Relaxed structures from a DFT study of an adatom of Au on free-standing monolayer WS2 (2H) under 2% biaxial compression

They can include metastable forms and reference structures, such as a clean host or a free molecule. Learned potentials proposed many of the starting structures, and made any amorphous part.

A slab (AuS72W36, charge +2, net moment 1 μB), relaxed in r2SCAN+rVV10:
109
Lattice="18.6395 0 0 -9.3197 16.1423 0 0 0 19" pbc="T T F"
S 0 1.799 6.838
S 3.11 1.797 6.837
S 6.21 1.792 6.836
S 9.321 1.796 6.83
S 12.429 1.792 6.829
S 15.533 1.792 6.837
S -1.552 4.482 6.833
S 1.552 4.482 6.836
S 4.662 4.486 6.835
S 7.768 4.481 6.83
S 10.871 4.484 6.828
S 13.981 4.485 6.83
S -3.109 7.173 6.83
S 0.001 7.175 6.831
S 3.109 7.172 6.83
S 6.212 7.174 6.83
S 9.322 7.177 6.83
S 12.428 7.173 6.83
S -4.658 9.866 6.833
S -1.552 9.863 6.831
S 1.552 9.864 6.829
S 4.662 9.867 6.83
S 7.769 9.862 6.834
S 10.872 9.866 6.837
S -6.208 12.55 6.838
S -3.109 12.555 6.835
S 0.001 12.558 6.83
S 3.109 12.553 6.83
S 6.213 12.555 6.837
S 9.318 12.553 6.836
S -4.653 15.246 6.837
S -1.551 15.244 6.834
S 1.552 15.245 6.83
S 4.661 15.248 6.833
S 7.763 15.243 6.837
S -7.768 15.245 6.855
W 3.128 0.011 8.427
W 6.221 0 8.424
W 9.322 0.003 8.417
W 12.424 -0.001 8.417
W 18.617 0.014 8.428
W -1.556 2.695 8.425
W 1.557 2.692 8.427
W 4.662 2.696 8.424
W 7.766 2.689 8.419
W 10.877 2.69 8.416
W 13.977 2.693 8.418
W -3.105 5.381 8.417
W -0.002 5.384 8.419
W 3.106 5.381 8.42
W 6.219 5.382 8.418
W 9.32 5.383 8.416
W 12.425 5.378 8.416
W -4.66 8.071 8.417
W -1.555 8.068 8.416
W 1.557 8.071 8.416
W 4.659 8.073 8.416
W 7.766 8.066 8.418
W 10.876 8.069 8.419
W -6.21 10.754 8.425
W -3.103 10.76 8.42
W 0 10.764 8.416
W 3.105 10.759 8.416
W 6.215 10.758 8.42
W 9.316 10.761 8.425
W -1.553 13.449 8.42
W 7.765 13.449 8.427
W 10.875 13.426 8.427
W -4.657 13.453 8.427
W 1.556 13.452 8.416
W 4.657 13.455 8.419
W 6.211 16.139 8.425
S -7.767 15.245 9.944
S -0.004 1.807 10.012
S 3.114 1.804 10.013
S 6.217 1.796 10.009
S 9.324 1.796 10.003
S 12.426 1.792 10.004
S 15.526 1.796 10.007
S -1.554 4.49 10.007
S 1.552 4.491 10.008
S 4.664 4.493 10.006
S 7.77 4.483 10.004
S 10.871 4.483 10.002
S 13.979 4.487 10.003
S -3.108 7.174 10.004
S 0.002 7.179 10.003
S 3.108 7.175 10.004
S 6.211 7.174 10.004
S 9.321 7.174 10.004
S 12.429 7.17 10.003
S -4.653 9.86 10.007
S -1.549 9.861 10.003
S 1.552 9.864 10.002
S 4.659 9.865 10.004
S 7.763 9.856 10.006
S 10.872 9.858 10.008
S -6.204 12.543 10.012
S 9.313 12.546 10.014
S -3.101 12.551 10.009
S 0.004 12.555 10.003
S 3.106 12.551 10.003
S 6.205 12.551 10.007
S -4.645 15.246 10.012
S -1.543 15.242 10.006
S 1.552 15.244 10.003
S 4.653 15.246 10.007
S 7.755 15.242 10.014
Au -7.76 15.24 12.172

A slab (AuS72W36, charge +1), relaxed in r2SCAN+rVV10:
109
Lattice="18.6395 0 0 -9.3197 16.1423 0 0 0 19" pbc="T T F"
S -0.002 1.802 6.842
S 3.111 1.802 6.843
S 6.215 1.793 6.847
S 9.321 1.794 6.842
S 12.427 1.794 6.842
S 15.533 1.794 6.846
S -1.554 4.487 6.844
S 1.554 4.485 6.846
S 4.663 4.486 6.844
S 7.768 4.483 6.842
S 10.874 4.484 6.841
S 13.98 4.484 6.842
S -3.106 7.174 6.842
S 0.001 7.175 6.842
S 3.108 7.174 6.842
S 6.215 7.174 6.842
S 9.321 7.173 6.842
S 12.427 7.174 6.842
S -4.657 9.862 6.845
S -1.552 9.864 6.843
S 1.554 9.865 6.842
S 4.661 9.864 6.842
S 7.766 9.862 6.845
S 10.874 9.864 6.847
S -6.206 12.548 6.843
S 9.315 12.548 6.843
S -3.104 12.554 6.846
S 0.001 12.555 6.843
S 3.107 12.555 6.842
S 6.213 12.554 6.846
S -4.65 15.243 6.843
S -1.549 15.245 6.845
S 1.554 15.246 6.842
S 4.658 15.245 6.844
S 7.759 15.243 6.842
S -7.765 15.245 6.853
W 3.13 0.013 8.428
W 9.323 0.001 8.429
W 12.425 0.001 8.428
W 18.618 0.013 8.427
W -1.554 2.696 8.431
W 1.554 2.693 8.432
W 4.663 2.696 8.432
W 7.769 2.691 8.429
W 10.874 2.691 8.427
W 13.979 2.691 8.429
W -3.108 5.382 8.428
W 0 5.383 8.429
W 3.109 5.383 8.429
W 6.217 5.382 8.429
W 9.321 5.38 8.428
W 12.427 5.38 8.428
W -4.659 8.068 8.429
W -1.553 8.071 8.428
W 1.554 8.071 8.427
W 4.661 8.071 8.428
W 7.768 8.068 8.429
W 10.874 8.069 8.429
W -6.208 10.757 8.432
W -3.104 10.759 8.43
W 0.001 10.761 8.428
W 3.107 10.761 8.427
W 6.213 10.759 8.429
W 9.317 10.757 8.432
W 10.874 13.426 8.428
W -4.657 13.45 8.433
W -1.55 13.452 8.43
W 1.554 13.452 8.428
W 4.658 13.451 8.429
W 7.765 13.45 8.432
W -3.099 16.141 8.432
W 6.208 16.141 8.431
S -7.766 15.245 9.93
S -0.004 1.804 10.015
S 3.112 1.804 10.016
S 6.219 1.796 10.016
S 9.323 1.794 10.014
S 12.426 1.794 10.014
S 15.529 1.796 10.015
S -1.555 4.491 10.015
S 1.554 4.49 10.015
S 4.664 4.491 10.015
S 7.769 4.485 10.014
S 10.874 4.484 10.013
S 13.979 4.485 10.014
S -3.105 7.174 10.014
S 0.001 7.176 10.014
S 3.108 7.176 10.014
S 6.214 7.174 10.014
S 9.321 7.172 10.014
S 12.427 7.172 10.014
S -4.654 9.858 10.016
S -1.55 9.863 10.014
S 1.554 9.864 10.013
S 4.659 9.863 10.014
S 7.763 9.858 10.015
S 10.874 9.859 10.016
S -6.206 12.546 10.016
S 9.314 12.546 10.016
S -3.1 12.552 10.016
S 0.003 12.553 10.014
S 3.106 12.554 10.014
S 6.209 12.552 10.015
S -4.648 15.244 10.016
S -1.545 15.244 10.016
S 1.554 15.245 10.014
S 4.653 15.244 10.015
S 7.756 15.244 10.015
Au -7.776 15.249 12.159

A slab (AuS72W36, charge +1), relaxed in r2SCAN+rVV10:
109
Lattice="18.6395 0 0 -9.3197 16.1423 0 0 0 19" pbc="T T F"
S 3.102 1.784 6.843
S 6.203 1.785 6.845
S 9.307 1.786 6.842
S 12.41 1.785 6.845
S 15.511 1.784 6.843
S -1.569 4.484 6.843
S 1.543 4.484 6.843
S 4.647 4.476 6.847
S 7.754 4.477 6.842
S 10.86 4.477 6.842
S 13.966 4.476 6.846
S -3.121 7.169 6.845
S -0.013 7.168 6.846
S 3.095 7.169 6.845
S 6.201 7.166 6.842
S 9.307 7.166 6.842
S 12.412 7.166 6.842
S -4.673 9.856 6.843
S -1.567 9.857 6.843
S 1.54 9.857 6.843
S 4.647 9.856 6.842
S 7.754 9.856 6.842
S 10.859 9.856 6.842
S -6.225 12.544 6.845
S -3.119 12.546 6.843
S -0.013 12.547 6.842
S 3.093 12.546 6.843
S 6.199 12.544 6.845
S 9.307 12.546 6.846
S -7.774 15.231 6.843
S -4.671 15.236 6.846
S -1.566 15.237 6.843
S 1.54 15.237 6.843
S 4.645 15.236 6.846
S 7.747 15.23 6.843
S -0.013 1.785 6.853
W 1.563 2.695 8.428
W 4.653 2.681 8.432
W 7.756 2.684 8.429
W 10.858 2.684 8.429
W 13.96 2.681 8.432
W 17.051 2.695 8.428
W -0.013 5.375 8.432
W 3.095 5.379 8.432
W 6.202 5.374 8.429
W 9.307 5.373 8.428
W 12.411 5.374 8.429
W 15.518 5.379 8.432
W -1.567 8.065 8.43
W 1.541 8.065 8.43
W 4.649 8.064 8.429
W 7.754 8.063 8.428
W 10.859 8.063 8.428
W 13.964 8.064 8.429
W -3.12 10.753 8.428
W -0.013 10.754 8.428
W 3.094 10.753 8.428
W 6.2 10.751 8.429
W 9.307 10.751 8.429
W 12.413 10.751 8.429
W -4.672 13.442 8.43
W -1.566 13.443 8.428
W 1.54 13.443 8.428
W 4.645 13.442 8.43
W 7.749 13.439 8.432
W 10.864 13.439 8.432
W -6.224 16.133 8.432
W -3.117 16.134 8.43
W -0.013 16.134 8.428
W 3.091 16.134 8.43
W 6.198 16.133 8.432
W 9.307 16.108 8.428
S -0.013 1.785 9.93
S 3.105 1.784 10.016
S 6.208 1.784 10.015
S 9.307 1.785 10.014
S 12.406 1.784 10.015
S 15.509 1.784 10.016
S -1.571 4.486 10.016
S 1.545 4.486 10.016
S 4.651 4.478 10.016
S 7.755 4.477 10.014
S 10.858 4.477 10.014
S 13.962 4.478 10.016
S -3.122 7.173 10.015
S -0.013 7.172 10.016
S 3.096 7.173 10.015
S 6.202 7.167 10.014
S 9.307 7.166 10.013
S 12.411 7.167 10.014
S -4.673 9.857 10.014
S -1.566 9.859 10.014
S 1.54 9.859 10.014
S 4.647 9.857 10.014
S 7.753 9.854 10.014
S 10.86 9.854 10.014
S -6.221 12.541 10.015
S -3.117 12.546 10.014
S -0.013 12.547 10.013
S 3.091 12.546 10.014
S 6.195 12.541 10.015
S 9.307 12.542 10.016
S -7.773 15.228 10.016
S -4.668 15.234 10.016
S -1.564 15.236 10.014
S 1.538 15.236 10.014
S 4.642 15.234 10.016
S 7.747 15.228 10.016
Au -0.012 1.785 12.158

A slab (AuS72W36, charge +1), relaxed in r2SCAN+rVV10:
109
Lattice="18.6395 0 0 -9.3197 16.1423 0 0 0 19" pbc="T T F"
S -0.016 1.798 6.843
S 3.096 1.798 6.845
S 6.199 1.789 6.848
S 9.306 1.79 6.843
S 12.412 1.79 6.842
S 15.519 1.79 6.846
S -1.568 4.483 6.845
S 1.54 4.482 6.847
S 4.648 4.482 6.846
S 7.753 4.479 6.843
S 10.859 4.48 6.841
S 13.965 4.48 6.842
S -3.12 7.17 6.843
S -0.014 7.17 6.843
S 3.093 7.17 6.843
S 6.2 7.17 6.842
S 9.307 7.169 6.842
S 12.413 7.169 6.842
S -4.672 9.858 6.845
S -1.567 9.86 6.843
S 1.54 9.86 6.842
S 4.646 9.86 6.842
S 7.752 9.858 6.843
S 10.86 9.86 6.845
S -6.22 12.544 6.843
S 9.301 12.544 6.841
S -3.118 12.55 6.847
S -0.013 12.551 6.843
S 3.092 12.551 6.842
S 6.199 12.55 6.845
S -4.665 15.239 6.845
S -1.564 15.241 6.846
S 1.539 15.242 6.842
S 4.643 15.242 6.844
S 7.744 15.24 6.842
S -7.78 15.242 6.854
W 3.115 0.008 8.43
W 18.603 0.009 8.428
W 1.539 2.689 8.434
W 4.648 2.692 8.434
W 7.754 2.687 8.431
W 10.859 2.687 8.428
W 13.964 2.687 8.429
W 17.071 2.692 8.432
W -0.015 5.379 8.43
W 3.094 5.379 8.431
W 6.202 5.378 8.429
W 9.307 5.376 8.428
W 12.412 5.376 8.427
W 15.517 5.378 8.429
W -1.567 8.067 8.428
W 1.54 8.067 8.428
W 4.647 8.067 8.428
W 7.753 8.064 8.428
W 10.859 8.065 8.428
W 13.966 8.064 8.428
W -3.119 10.755 8.43
W -0.013 10.757 8.428
W 3.093 10.757 8.427
W 6.198 10.755 8.429
W 9.302 10.752 8.431
W 12.417 10.752 8.432
W -4.671 13.446 8.433
W -1.564 13.447 8.431
W 1.54 13.448 8.428
W 4.644 13.448 8.429
W 7.752 13.447 8.431
W 10.859 13.421 8.427
W -3.114 16.136 8.434
W -0.012 16.14 8.429
W 3.091 16.14 8.428
W 6.193 16.137 8.431
S -7.782 15.239 9.931
S -0.019 1.799 10.017
S 3.097 1.799 10.018
S 6.204 1.792 10.017
S 9.308 1.79 10.015
S 12.411 1.79 10.014
S 15.514 1.792 10.015
S -1.57 4.487 10.016
S 1.539 4.486 10.017
S 4.649 4.487 10.017
S 7.755 4.481 10.015
S 10.859 4.48 10.013
S 13.964 4.481 10.014
S -3.12 7.17 10.014
S -0.014 7.173 10.015
S 3.093 7.173 10.015
S 6.2 7.171 10.014
S 9.306 7.168 10.014
S 12.412 7.168 10.014
S -4.669 9.854 10.015
S -1.565 9.859 10.014
S 1.54 9.861 10.013
S 4.645 9.86 10.013
S 7.748 9.855 10.014
S 10.859 9.855 10.014
S -6.221 12.541 10.016
S -3.115 12.547 10.017
S -0.011 12.55 10.014
S 3.091 12.55 10.013
S 6.195 12.548 10.014
S 9.301 12.541 10.015
S -4.663 15.239 10.017
S -1.559 15.24 10.017
S 1.54 15.241 10.014
S 4.638 15.24 10.014
S 7.742 15.241 10.015
Au -7.783 15.227 12.159

A slab (AuS72W36, net moment 1 μB), relaxed in r2SCAN+rVV10:
109
Lattice="18.6395 0 0 -9.3197 16.1423 0 0 0 19" pbc="T T F"
S -0.001 1.797 6.771
S 3.108 1.797 6.771
S 6.215 1.793 6.776
S 9.32 1.793 6.777
S 12.426 1.793 6.776
S 15.532 1.795 6.775
S -1.554 4.486 6.775
S 1.554 4.485 6.776
S 4.661 4.485 6.776
S 7.767 4.484 6.777
S 10.873 4.484 6.777
S 13.98 4.485 6.776
S -3.106 7.175 6.777
S 0 7.175 6.778
S 3.106 7.175 6.777
S 6.213 7.174 6.777
S 9.32 7.173 6.777
S 12.427 7.174 6.777
S -4.659 9.864 6.777
S -1.553 9.865 6.779
S 1.553 9.865 6.778
S 4.659 9.864 6.777
S 7.766 9.863 6.776
S 10.873 9.863 6.776
S -6.211 12.552 6.772
S -3.106 12.555 6.778
S 0 12.555 6.779
S 3.106 12.555 6.778
S 6.213 12.555 6.776
S 9.318 12.552 6.771
S -7.766 15.245 6.765
S -4.656 15.244 6.772
S -1.552 15.245 6.777
S 1.553 15.245 6.778
S 4.659 15.245 6.776
S 7.763 15.245 6.771
W 3.11 0.002 8.353
W 6.214 0 8.361
W 9.32 0 8.363
W 12.427 0 8.362
W 15.532 0 8.359
W 18.636 0.002 8.351
W -1.554 2.692 8.359
W 1.554 2.689 8.359
W 4.661 2.691 8.36
W 7.767 2.69 8.362
W 10.873 2.69 8.362
W 13.98 2.691 8.361
W -3.107 5.381 8.361
W 0 5.381 8.361
W 3.107 5.38 8.361
W 6.214 5.38 8.361
W 9.32 5.38 8.362
W 12.427 5.381 8.362
W -4.66 8.071 8.362
W -1.553 8.071 8.363
W 1.553 8.071 8.363
W 4.66 8.071 8.362
W 7.767 8.07 8.361
W 10.873 8.07 8.362
W -6.213 10.761 8.361
W -3.107 10.762 8.363
W 0 10.762 8.364
W 3.107 10.762 8.363
W 6.214 10.761 8.361
W 9.319 10.76 8.36
W 10.873 13.448 8.353
W -4.661 13.452 8.361
W -1.553 13.452 8.363
W 1.554 13.452 8.363
W 4.66 13.452 8.361
W 7.768 13.452 8.359
S -0.001 1.793 9.944
S 3.108 1.793 9.945
S 6.213 1.793 9.946
S 9.32 1.794 9.947
S 12.427 1.794 9.946
S 15.533 1.794 9.944
S -1.553 4.484 9.946
S 1.553 4.482 9.945
S 4.66 4.483 9.946
S 7.767 4.483 9.947
S 10.873 4.484 9.947
S 13.98 4.484 9.946
S -3.107 7.174 9.947
S 0 7.174 9.947
S 3.107 7.174 9.947
S 6.213 7.174 9.947
S 9.32 7.174 9.947
S 12.426 7.174 9.947
S -4.661 9.865 9.947
S -1.554 9.865 9.948
S 1.554 9.865 9.948
S 4.661 9.865 9.947
S 7.767 9.864 9.946
S 10.873 9.864 9.946
S -6.215 12.555 9.946
S -3.108 12.556 9.947
S 0 12.556 9.948
S 3.108 12.555 9.947
S 6.215 12.556 9.945
S 9.321 12.554 9.945
S -7.766 15.246 9.911
S -4.661 15.247 9.946
S -1.554 15.246 9.947
S 1.554 15.246 9.947
S 4.661 15.246 9.946
S 7.766 15.247 9.944
Au -7.745 15.257 12.235

A slab (AuS72W36, charge +1), relaxed in HSE06:
109
Lattice="18.5744 0 0 -9.2872 16.0859 0 0 0 19" pbc="T T F"
S -0.001 1.791 6.825
S 3.098 1.791 6.825
S 6.19 1.786 6.821
S 9.287 1.788 6.813
S 12.384 1.788 6.813
S 15.481 1.786 6.821
S -1.548 4.468 6.818
S 1.548 4.467 6.821
S 4.645 4.468 6.818
S 7.74 4.467 6.813
S 10.836 4.468 6.811
S 13.931 4.468 6.813
S -3.096 7.149 6.813
S 0 7.148 6.813
S 3.096 7.148 6.813
S 6.192 7.148 6.812
S 9.288 7.149 6.813
S 12.382 7.15 6.813
S -4.644 9.83 6.818
S -1.549 9.831 6.813
S 1.548 9.83 6.811
S 4.645 9.83 6.813
S 7.739 9.829 6.817
S 10.835 9.832 6.821
S -6.189 12.508 6.825
S -3.097 12.512 6.821
S -0.001 12.512 6.813
S 3.096 12.512 6.813
S 6.193 12.511 6.82
S 9.284 12.507 6.825
S -7.74 15.192 6.844
S -4.64 15.192 6.825
S -1.547 15.193 6.818
S 1.548 15.193 6.812
S 4.644 15.192 6.818
S 7.735 15.191 6.825
W 3.115 0.012 8.411
W 6.197 -0.001 8.404
W 9.29 0.001 8.395
W 12.381 0.001 8.395
W 15.473 -0.001 8.404
W 18.554 0.011 8.41
W -1.55 2.687 8.404
W 1.548 2.684 8.407
W 4.646 2.686 8.404
W 7.742 2.682 8.396
W 10.836 2.682 8.392
W 13.93 2.682 8.396
W -3.098 5.363 8.395
W -0.001 5.364 8.398
W 3.097 5.364 8.398
W 6.194 5.363 8.395
W 9.288 5.361 8.392
W 12.383 5.362 8.392
W -4.644 8.041 8.395
W -1.548 8.043 8.393
W 1.548 8.043 8.392
W 4.644 8.042 8.393
W 7.739 8.04 8.395
W 10.835 8.041 8.396
W -6.188 10.719 8.404
W -3.095 10.722 8.398
W 0 10.724 8.392
W 3.095 10.723 8.392
W 6.19 10.721 8.397
W 9.283 10.718 8.404
W -4.642 13.403 8.407
W -1.545 13.405 8.397
W 1.548 13.405 8.393
W 4.641 13.404 8.397
W 7.736 13.402 8.407
W 10.834 13.381 8.411
S -7.74 15.192 9.928
S -0.006 1.802 9.987
S 3.103 1.802 9.987
S 6.199 1.791 9.981
S 9.291 1.789 9.975
S 12.381 1.789 9.975
S 15.472 1.791 9.981
S -1.551 4.478 9.979
S 1.548 4.478 9.981
S 4.648 4.478 9.979
S 7.742 4.47 9.975
S 10.836 4.468 9.973
S 13.929 4.47 9.975
S -3.095 7.15 9.975
S 6.191 7.149 9.975
S 9.287 7.146 9.975
S 12.383 7.146 9.975
S 0 7.153 9.975
S 3.096 7.153 9.975
S -4.638 9.822 9.979
S -1.544 9.829 9.975
S 1.548 9.83 9.972
S 4.64 9.828 9.975
S 7.733 9.821 9.979
S 10.835 9.822 9.981
S -6.183 12.498 9.987
S -3.087 12.507 9.981
S 0.003 12.509 9.975
S 3.092 12.509 9.975
S 6.183 12.505 9.981
S 9.277 12.497 9.987
S -4.628 15.19 9.987
S -1.538 15.191 9.979
S 1.548 15.192 9.975
S 4.634 15.19 9.979
S 7.723 15.19 9.987
Au -7.756 15.205 12.189

A slab (AuS72W36, net moment 1 μB), relaxed in HSE06:
109
Lattice="18.5744 0 0 -9.2872 16.0859 0 0 0 19" pbc="T T F"
S 0.001 1.786 6.722
S 3.096 1.785 6.722
S 6.191 1.787 6.718
S 9.288 1.787 6.716
S 12.384 1.787 6.716
S 15.48 1.787 6.719
S -1.547 4.468 6.718
S 1.548 4.466 6.72
S 4.644 4.467 6.718
S 7.74 4.468 6.716
S 10.836 4.468 6.715
S 13.932 4.468 6.716
S -3.096 7.15 6.716
S 0 7.149 6.717
S 3.096 7.148 6.717
S 6.192 7.149 6.716
S 9.287 7.149 6.716
S 12.383 7.15 6.716
S -4.644 9.831 6.718
S -1.549 9.831 6.717
S 1.548 9.83 6.717
S 4.644 9.83 6.717
S 7.74 9.83 6.718
S 10.835 9.831 6.718
S -6.193 12.512 6.722
S -3.098 12.513 6.72
S 0 12.512 6.717
S 3.097 12.511 6.717
S 6.194 12.512 6.72
S 9.288 12.512 6.722
S -7.739 15.192 6.723
S -4.645 15.193 6.722
S -1.548 15.192 6.718
S 1.548 15.192 6.717
S 4.645 15.192 6.718
S 7.741 15.193 6.722
W -0.001 0 8.304
W 3.097 0.001 8.304
W 6.193 0 8.3
W 9.288 0 8.297
W 12.383 0 8.297
W 15.478 0.001 8.3
W -1.549 2.682 8.3
W 1.548 2.68 8.303
W 4.645 2.681 8.3
W 7.74 2.681 8.297
W 10.836 2.681 8.296
W 13.931 2.681 8.297
W -3.096 5.362 8.297
W 0 5.362 8.298
W 3.096 5.361 8.298
W 6.192 5.362 8.297
W 9.288 5.361 8.296
W 12.383 5.362 8.296
W -4.643 8.043 8.297
W -1.548 8.043 8.297
W 1.548 8.043 8.297
W 4.644 8.042 8.297
W 7.739 8.042 8.297
W 10.835 8.042 8.297
W -6.192 10.722 8.299
W -3.096 10.724 8.299
W 0 10.724 8.297
W 3.096 10.724 8.297
W 6.192 10.723 8.298
W 9.287 10.722 8.3
W -7.74 13.403 8.304
W -4.644 13.405 8.303
W -1.548 13.405 8.299
W 1.548 13.405 8.297
W 4.644 13.405 8.298
W 7.74 13.405 8.303
S -0.002 1.791 9.884
S 3.099 1.791 9.884
S 6.194 1.788 9.879
S 9.289 1.788 9.877
S 12.383 1.788 9.877
S 15.477 1.789 9.879
S -1.549 4.47 9.879
S 1.548 4.47 9.88
S 4.645 4.47 9.879
S 7.741 4.468 9.877
S 10.836 4.468 9.876
S 13.931 4.469 9.877
S -3.096 7.15 9.877
S 3.096 7.15 9.877
S 6.192 7.149 9.877
S 9.287 7.148 9.877
S 12.383 7.149 9.877
S 0 7.15 9.877
S -4.643 9.829 9.879
S -1.547 9.83 9.877
S 1.548 9.83 9.877
S 4.643 9.829 9.877
S 7.738 9.828 9.879
S 10.835 9.827 9.879
S -6.19 12.507 9.884
S -3.094 12.511 9.88
S 0.001 12.511 9.878
S 3.095 12.511 9.878
S 6.19 12.51 9.88
S 9.285 12.507 9.884
S -7.739 15.192 9.875
S -4.639 15.192 9.884
S -1.546 15.192 9.879
S 1.548 15.192 9.877
S 4.642 15.192 9.879
S 7.735 15.192 9.884
Au -7.734 15.21 12.284

A slab (AuS72W36, charge -1), relaxed in r2SCAN+rVV10:
109
Lattice="18.6395 0 0 -9.3197 16.1423 0 0 0 19" pbc="T T F"
S 0 1.779 6.84
S 3.104 1.791 6.823
S 6.212 1.792 6.821
S 9.32 1.792 6.819
S 12.428 1.792 6.821
S 15.536 1.791 6.823
S -1.55 4.478 6.831
S 1.551 4.478 6.831
S 4.657 4.485 6.822
S 7.766 4.484 6.819
S 10.875 4.484 6.819
S 13.983 4.485 6.822
S -3.105 7.175 6.828
S 0 7.173 6.83
S 3.105 7.175 6.828
S 6.211 7.176 6.822
S 9.32 7.175 6.821
S 12.429 7.176 6.822
S -4.663 9.87 6.831
S -1.554 9.865 6.83
S 1.555 9.865 6.83
S 4.664 9.87 6.831
S 7.767 9.868 6.823
S 10.873 9.868 6.823
S -6.225 12.562 6.84
S -3.113 12.555 6.831
S 0 12.553 6.828
S 3.114 12.555 6.831
S 6.226 12.562 6.84
S 9.32 12.572 6.834
S -7.781 15.236 6.834
S -4.663 15.244 6.823
S -1.554 15.242 6.822
S 1.554 15.242 6.822
S 4.663 15.244 6.823
S 7.782 15.236 6.834
W 6.214 -0.001 8.406
W 9.32 -0.001 8.406
W 12.426 -0.001 8.406
W 1.556 2.683 8.417
W 4.66 2.691 8.406
W 7.767 2.69 8.403
W 10.873 2.69 8.403
W 13.98 2.691 8.405
W 17.084 2.683 8.417
W -3.106 5.379 8.411
W 0 5.379 8.416
W 3.106 5.379 8.411
W 6.213 5.381 8.406
W 9.32 5.38 8.403
W 12.427 5.381 8.406
W -4.66 8.072 8.411
W -1.553 8.071 8.414
W 1.554 8.071 8.414
W 4.661 8.072 8.411
W 7.766 8.07 8.406
W 10.874 8.07 8.405
W -3.107 10.762 8.416
W 0 10.761 8.414
W 3.108 10.762 8.416
W 6.221 10.762 8.417
W 9.32 10.769 8.398
W 12.42 10.762 8.417
W -4.664 13.457 8.417
W -1.554 13.451 8.411
W 1.555 13.451 8.411
W 4.665 13.457 8.417
W 7.779 13.458 8.442
W 10.861 13.458 8.442
W -6.22 16.138 8.399
W 6.22 16.138 8.398
W 9.32 16.128 8.442
S 0 1.795 10.014
S 3.112 1.786 9.995
S 6.215 1.794 9.988
S 9.32 1.795 9.989
S 12.426 1.794 9.988
S 15.528 1.786 9.995
S -1.555 4.48 9.998
S 1.555 4.48 9.998
S 4.662 4.482 9.993
S 7.768 4.483 9.989
S 10.872 4.483 9.989
S 13.978 4.482 9.993
S -3.108 7.173 9.996
S 0 7.173 10
S 3.109 7.173 9.996
S 6.216 7.173 9.993
S 9.32 7.173 9.988
S 12.424 7.173 9.993
S -4.663 9.865 9.998
S -1.553 9.864 10
S 1.554 9.865 10
S 4.664 9.865 9.998
S 7.776 9.863 9.995
S 10.864 9.863 9.995
S -6.211 12.554 10.014
S -3.108 12.558 9.998
S 0 12.557 9.996
S 3.109 12.558 9.998
S 6.212 12.554 10.014
S 9.32 12.564 10.038
S -7.773 15.241 10.038
S -1.554 15.247 9.993
S 1.555 15.247 9.993
S 7.774 15.241 10.038
S -4.663 15.253 9.995
S 4.664 15.253 9.995
Au 9.316 14.341 12.181

A slab (AuS72W36, charge -1, net moment 2 μB), relaxed in r2SCAN+rVV10:
109
Lattice="18.6395 0 0 -9.3197 16.1423 0 0 0 19" pbc="T T F"
S 0 1.792 6.776
S 3.107 1.795 6.77
S 6.22 1.791 6.765
S 9.317 1.793 6.769
S 12.427 1.8 6.769
S 15.532 1.795 6.773
S -1.552 4.49 6.768
S 1.553 4.485 6.773
S 4.66 4.485 6.779
S 7.768 4.484 6.774
S 10.878 4.482 6.768
S 13.978 4.483 6.771
S -3.1 7.172 6.768
S -0.001 7.173 6.772
S 3.108 7.181 6.772
S 6.213 7.174 6.776
S 9.319 7.174 6.779
S 12.427 7.173 6.773
S -4.662 9.864 6.777
S -1.552 9.863 6.772
S 1.56 9.861 6.77
S 4.658 9.862 6.774
S 7.764 9.868 6.765
S 10.874 9.86 6.768
S 6.217 12.55 6.766
S -6.21 12.561 6.759
S -3.105 12.554 6.769
S 0.001 12.554 6.776
S 3.106 12.553 6.775
S 9.316 12.552 6.764
S -7.759 15.244 6.758
S -4.662 15.243 6.765
S 1.553 15.244 6.772
S 4.659 15.244 6.779
S 7.766 15.247 6.769
S -1.552 15.251 6.764
W -7.755 13.458 8.349
W 3.106 0 8.353
W 6.216 0.001 8.354
W 12.42 0.01 8.358
W 15.537 0.003 8.357
W -1.557 2.701 8.358
W 1.557 2.691 8.357
W 4.667 2.679 8.356
W 7.766 2.69 8.357
W 10.876 2.693 8.358
W 13.98 2.691 8.358
W -3.103 5.383 8.359
W 0 5.379 8.359
W 3.101 5.39 8.36
W 6.218 5.382 8.36
W 9.327 5.371 8.359
W 12.425 5.381 8.359
W -4.653 8.061 8.358
W -1.554 8.072 8.359
W 1.556 8.073 8.361
W 4.661 8.07 8.362
W 7.762 8.082 8.36
W 10.877 8.071 8.358
W -6.222 10.775 8.355
W -3.103 10.763 8.356
W 0.006 10.752 8.359
W 3.105 10.761 8.361
W 6.219 10.763 8.361
W 9.32 10.751 8.353
W 4.666 13.44 8.359
W -4.659 13.45 8.353
W -1.559 13.462 8.355
W 1.555 13.453 8.358
W 7.761 13.455 8.353
W -9.31 16.128 8.356
W -0.001 16.14 8.356
S 0.001 1.79 9.937
S 3.107 1.791 9.941
S 6.219 1.788 9.946
S 9.317 1.791 9.945
S 12.427 1.8 9.948
S 15.533 1.795 9.943
S -1.552 4.489 9.949
S 1.553 4.482 9.944
S 4.66 4.481 9.938
S 7.768 4.482 9.944
S 10.879 4.481 9.95
S 13.978 4.483 9.946
S -3.101 7.173 9.949
S -0.003 7.173 9.947
S 6.214 7.173 9.947
S 9.321 7.174 9.941
S 12.428 7.174 9.944
S -4.662 9.867 9.935
S -1.554 9.865 9.943
S 4.659 9.863 9.95
S 10.874 9.863 9.945
S -6.211 12.564 9.947
S -3.108 12.555 9.94
S -0.002 12.556 9.939
S 3.105 12.555 9.945
S 9.32 12.554 9.914
S -7.757 15.241 9.948
S -4.662 15.243 9.942
S 1.551 15.245 9.943
S 4.66 15.246 9.938
S 7.768 15.246 9.943
S -1.554 15.25 9.946
S 3.107 7.179 9.951
S 1.557 9.862 9.951
S 7.769 9.87 9.953
S 6.22 12.553 9.952
Au 9.315 12.582 12.242
